Relaxed point defects in La2STe2 (Pnma)

Each is one defect in a periodic cell, named by the atoms that it adds and removes. Nearby atoms may have rearranged, and its site needn't be the most stable one. Unless it was free, the lattice is the bulk crystal's, which may come from another functional.

La in place of one S atom (La25S11Te24, charge -1), loosely relaxed in r2SCAN+rVV10:
60
Lattice="0 0 11.6847 12.1654 0 0 0 12.9768 0" pbc="T T T"
La 2.458 1.084 0.119
La 2.464 5.446 0.116
La 2.462 9.699 0.12
S 4.604 3.187 0.648
S 4.67 7.573 0.626
S 4.605 11.957 0.648
Te 0.47 3.207 1.479
Te 0.435 7.569 1.467
Te 0.476 11.924 1.484
La 6.177 5.404 1.935
La 6.176 9.741 1.94
La 6.113 1.084 1.977
Te 9.268 1.083 2.275
Te 9.352 5.409 2.289
Te 9.354 9.725 2.292
Te 3.263 5.474 3.383
Te 3.258 9.653 3.388
La 0.082 5.403 3.845
La 12.009 1.07 3.918
La 0.08 9.725 3.854
Te 2.99 1.097 4.023
Te 6.608 3.248 4.297
Te 6.576 7.572 4.29
Te 6.601 11.896 4.297
S 10.652 3.311 5.115
S 10.633 11.829 5.105
S 10.744 7.554 5.16
La 8.605 5.433 5.705
La 8.603 9.706 5.704
La 8.571 1.075 5.776
La 3.772 3.573 5.881
La 3.611 7.575 5.923
La 3.76 11.578 5.873
S 1.485 5.479 6.407
S 1.474 9.643 6.411
Te 5.392 1.077 7.386
Te 5.719 5.492 7.384
Te 5.712 9.64 7.373
La 1.733 1.075 7.609
La 11.993 3.391 7.694
La 11.996 11.742 7.676
La 12.089 7.565 7.759
Te 8.852 3.235 8.175
Te 8.931 7.578 8.182
Te 8.852 11.9 8.178
Te 2.828 3.385 9.316
Te 2.834 7.566 9.33
Te 2.824 11.735 9.311
La 6.008 3.233 9.73
La 6.005 11.894 9.724
La 6.02 7.568 9.764
Te 11.758 1.076 10.017
Te 11.67 5.427 10.153
Te 11.672 9.716 10.151
S 7.495 5.37 11.032
S 7.49 9.764 11.042
S 7.471 1.076 11.056
La 9.691 3.244 11.517
La 9.65 7.566 11.535
La 9.687 11.885 11.522

La in place of one Te atom (La25S12Te23, charge +3), loosely relaxed in r2SCAN+rVV10:
60
Lattice="0 0 11.6847 12.1654 0 0 0 12.9768 0" pbc="T T T"
La 2.43 1.076 0.099
La 2.451 5.414 0.09
La 2.446 9.724 0.089
S 4.625 3.28 0.745
S 4.673 7.567 0.652
S 4.614 11.877 0.759
Te 0.457 7.567 1.446
Te 0.477 3.264 1.474
Te 0.475 11.875 1.478
La 6.131 1.096 1.957
La 6.128 5.436 2.032
La 6.127 9.703 2.023
Te 9.36 1.082 2.196
Te 9.3 5.362 2.381
Te 9.301 9.769 2.374
Te 3.254 5.456 3.5
Te 3.25 9.708 3.507
Te 3.317 1.092 3.588
La 0.176 1.081 3.798
La 0.081 5.459 3.852
La 0.072 9.675 3.851
Te 6.536 7.571 4.413
Te 6.568 3.108 4.509
Te 6.575 12.005 4.46
S 10.879 3.342 5.188
S 10.718 7.568 5.21
S 10.874 11.807 5.184
La 9.172 1.097 5.377
La 8.575 9.712 5.747
La 8.571 5.417 5.755
La 3.417 3.369 5.935
La 3.394 11.792 5.94
La 3.59 7.581 5.998
S 1.357 1.079 6.479
S 1.392 5.425 6.486
S 1.384 9.712 6.487
La 6.473 0.998 6.955
Te 5.582 5.337 7.372
Te 5.581 9.857 7.372
La 12.082 3.249 7.82
La 12.052 7.57 7.801
La 12.078 11.892 7.821
Te 8.752 3.091 8.107
Te 8.767 12.015 8.109
Te 8.872 7.57 8.217
Te 2.885 3.149 9.28
Te 2.814 7.569 9.328
Te 2.84 11.956 9.314
La 5.987 7.582 9.724
La 5.949 3.391 9.927
La 5.922 11.777 9.942
Te 11.639 5.394 10.144
Te 11.636 1.084 10.155
Te 11.637 9.737 10.151
S 7.344 1.086 10.966
S 7.477 5.434 11.091
S 7.463 9.727 11.09
La 9.686 3.266 11.553
La 9.663 7.566 11.615
La 9.688 11.871 11.555

La in place of one Te atom (La25S12Te23, charge +5), relaxed in r2SCAN+rVV10:
60
Lattice="0 0 11.6847 12.1654 0 0 0 12.9768 0" pbc="T T T"
La 2.434 5.49 0.07
La 2.47 9.668 0.125
S 4.572 11.952 0.648
S 4.622 3.039 0.659
S 4.642 7.505 0.692
Te 0.62 3.116 1.551
Te 0.452 7.522 1.556
Te 0.626 11.943 1.568
La 6.336 0.908 1.78
La 6.195 5.407 1.98
La 6.124 9.693 2.001
Te 9.289 1.103 2.329
Te 9.324 5.294 2.405
Te 9.324 9.743 2.399
La 3.303 2.497 3.059
Te 3.242 9.733 3.508
Te 3.238 5.479 3.566
La 11.917 0.964 3.84
La 12.156 5.383 3.944
La 0.051 9.694 3.91
Te 6.297 3.06 4.283
Te 6.531 7.52 4.347
Te 6.493 11.934 4.302
S 10.724 7.527 5.233
S 10.705 3.175 5.26
S 10.722 11.87 5.287
S 2.122 1.263 5.397
La 8.544 5.406 5.761
La 8.53 9.683 5.75
La 8.481 1.039 5.86
La 3.599 7.642 6.036
La 3.691 11.773 5.988
La 3.674 3.503 6.425
S 1.383 5.431 6.522
S 1.387 9.691 6.487
Te 5.572 1.074 7.426
Te 5.728 5.51 7.424
Te 5.659 9.694 7.375
La 12.014 3.341 7.84
La 12.065 7.562 7.84
La 12.018 11.724 7.874
Te 8.889 3.254 8.225
Te 8.92 7.541 8.239
Te 8.881 11.807 8.241
Te 2.808 11.775 9.158
Te 2.843 7.574 9.341
Te 2.775 3.295 9.373
La 6.068 3.224 9.736
La 6.018 11.845 9.738
La 6.041 7.589 9.814
Te 11.636 1.063 10.053
Te 11.667 5.388 10.236
Te 11.688 9.687 10.265
S 7.581 1.048 10.962
S 7.473 5.354 11.098
S 7.485 9.738 11.118
La 2.381 0.892 11.381
La 9.668 3.241 11.564
La 9.717 11.845 11.605
La 9.656 7.547 11.655

La in place of one Te atom (La25S12Te23, charge +4, atomic moments summing to 0.5 μB), loosely relaxed in r2SCAN+rVV10:
60
Lattice="0 0 11.6847 12.1654 0 0 0 12.9768 0" pbc="T T T"
La 2.441 1.082 0.072
La 2.454 5.413 0.076
La 2.452 9.727 0.08
S 4.622 3.282 0.749
S 4.68 7.569 0.654
S 4.61 11.875 0.766
Te 0.466 7.568 1.443
Te 0.484 3.258 1.477
Te 0.481 11.882 1.478
La 6.133 1.095 1.96
La 6.123 5.438 2.044
La 6.125 9.706 2.038
Te 9.363 1.083 2.196
Te 9.292 5.354 2.395
Te 9.295 9.774 2.392
Te 3.239 5.484 3.487
Te 3.238 9.688 3.489
Te 3.322 1.097 3.573
La 0.195 1.079 3.796
La 0.061 5.464 3.847
La 0.06 9.668 3.846
Te 6.531 7.572 4.426
Te 6.551 12.035 4.508
Te 6.538 3.073 4.551
S 10.884 3.309 5.183
S 10.714 7.566 5.211
S 10.881 11.833 5.181
La 9.124 1.089 5.355
La 8.554 5.415 5.761
La 8.565 9.711 5.756
La 3.4 3.407 5.884
La 3.378 11.748 5.885
La 3.586 7.582 5.999
S 1.393 1.081 6.47
S 1.375 5.426 6.48
S 1.372 9.715 6.48
La 6.432 0.999 7.058
Te 5.578 5.335 7.365
Te 5.582 9.873 7.367
La 12.087 3.239 7.821
La 12.055 7.574 7.802
La 12.084 11.902 7.822
Te 8.735 3.068 8.099
Te 8.757 12.03 8.106
Te 8.874 7.563 8.217
Te 2.917 3.142 9.234
Te 2.82 7.574 9.322
Te 2.894 11.979 9.255
La 5.993 7.579 9.724
La 5.972 3.439 9.954
La 5.953 11.717 9.982
Te 11.642 5.387 10.134
Te 11.648 9.752 10.146
Te 11.64 1.081 10.152
S 7.324 1.085 10.952
S 7.488 5.456 11.109
S 7.487 9.698 11.111
La 9.696 3.268 11.559
La 9.682 7.567 11.624
La 9.694 11.866 11.565

One interstitial S atom (La48S25Te48, charge -2), relaxed in r2SCAN+rVV10:
121
Lattice="-12.1654 0 11.6847 12.1654 0 11.6847 0 12.9768 11.6847" pbc="T T T"
La 0.067 1.079 3.845
S -1.399 3.235 5.186
La -3.601 1.081 5.735
S 1.419 1.082 6.433
S 1.391 5.397 6.479
Te -6.54 1.081 7.3
Te 5.597 1.082 7.305
La -0.063 3.238 7.787
La -0.084 7.56 7.795
Te -3.236 3.248 8.178
Te 2.841 3.231 9.313
La 6.008 3.241 9.699
La -6.153 3.24 9.758
Te -0.413 1.081 10.17
Te -0.456 5.404 10.171
Te -0.506 9.723 10.167
S -7.334 1.08 10.891
S -4.323 1.081 10.998
S 7.469 1.081 11.036
S -4.604 5.477 11.043
La -9.899 1.079 11.649
La -2.441 3.225 11.591
La -2.473 7.558 11.569
La 2.496 1.08 11.779
La 2.486 5.394 11.78
La 2.497 9.697 11.783
S 4.676 3.229 12.307
S 4.672 7.483 12.309
S -7.493 3.679 12.381
Te 0.498 3.23 13.186
Te 0.474 7.549 13.181
Te 0.428 11.852 13.174
La -6.099 1.079 13.423
La 6.147 1.079 13.647
La 6.155 5.372 13.644
La -5.959 5.525 13.661
Te 9.323 1.083 14.018
Te -2.788 5.41 14.048
Te 9.326 5.424 14.032
Te -2.84 9.722 14.032
Te -2.861 1.082 14.061
Te -8.93 1.088 15.08
Te 3.25 1.084 15.182
Te 3.261 5.381 15.183
Te -8.919 5.492 15.21
Te 3.244 9.653 15.208
La 0.056 1.079 15.557
La 0.082 5.405 15.556
La 0.069 9.718 15.56
Te -5.633 3.234 15.945
Te 6.56 3.234 16.023
Te 6.547 7.508 16.062
Te -5.616 7.625 16.062
S -1.412 3.25 16.87
S -1.411 7.573 16.879
S -1.399 11.9 16.871
La -3.638 1.08 17.366
La -3.621 5.4 17.386
La 8.573 5.395 17.421
La -3.593 9.744 17.422
La 8.545 9.736 17.385
La -8.556 3.247 17.575
La 3.586 7.545 17.649
La -8.578 7.592 17.649
La 3.608 11.89 17.573
La 3.611 3.232 17.662
S 1.379 5.439 18.142
S 1.383 1.083 18.157
S 1.39 9.744 18.164
Te -6.561 5.405 19.008
Te 5.618 5.409 19.037
Te -6.55 9.731 19.035
Te 5.603 9.739 19.005
La -0.096 3.261 19.468
La -0.085 7.582 19.48
La -0.066 11.904 19.472
Te -3.284 3.241 19.838
Te 8.881 11.884 19.839
Te -3.262 7.547 19.854
Te 8.906 7.582 19.854
Te -3.24 11.881 19.863
Te 2.745 3.37 20.948
Te -9.336 7.535 21.002
Te 2.828 7.595 21.003
Te -9.422 11.76 20.952
Te 2.84 11.896 20.995
La -6.148 7.565 21.403
La 6.018 7.577 21.402
La -6.155 11.898 21.443
La 6.007 11.901 21.382
Te -0.614 1.082 21.794
Te -0.504 5.419 21.854
Te -0.459 9.739 21.856
S -4.676 5.39 22.721
S -4.606 9.662 22.729
S 7.488 9.751 22.721
La -2.507 3.262 23.251
La -2.474 7.581 23.256
La -2.444 11.912 23.276
La 9.66 11.875 23.252
La 2.499 5.439 23.466
La 2.484 9.745 23.466
S 4.672 7.65 23.993
S 4.675 11.906 23.991
S -7.495 11.455 24.065
Te 0.429 3.281 24.857
Te 0.473 7.583 24.866
Te 0.493 11.904 24.872
La -5.962 9.608 25.346
La 6.153 9.761 25.328
Te -2.792 9.731 25.736
Te 3.26 9.767 26.866
La 0.072 5.413 27.242
La 0.081 9.729 27.243
Te -5.632 11.898 27.628
Te 6.558 11.9 27.707
S -1.409 7.56 28.564
S -1.412 11.885 28.556
La 3.61 11.904 29.348
S 1.379 9.702 29.827
La -0.094 11.881 31.153
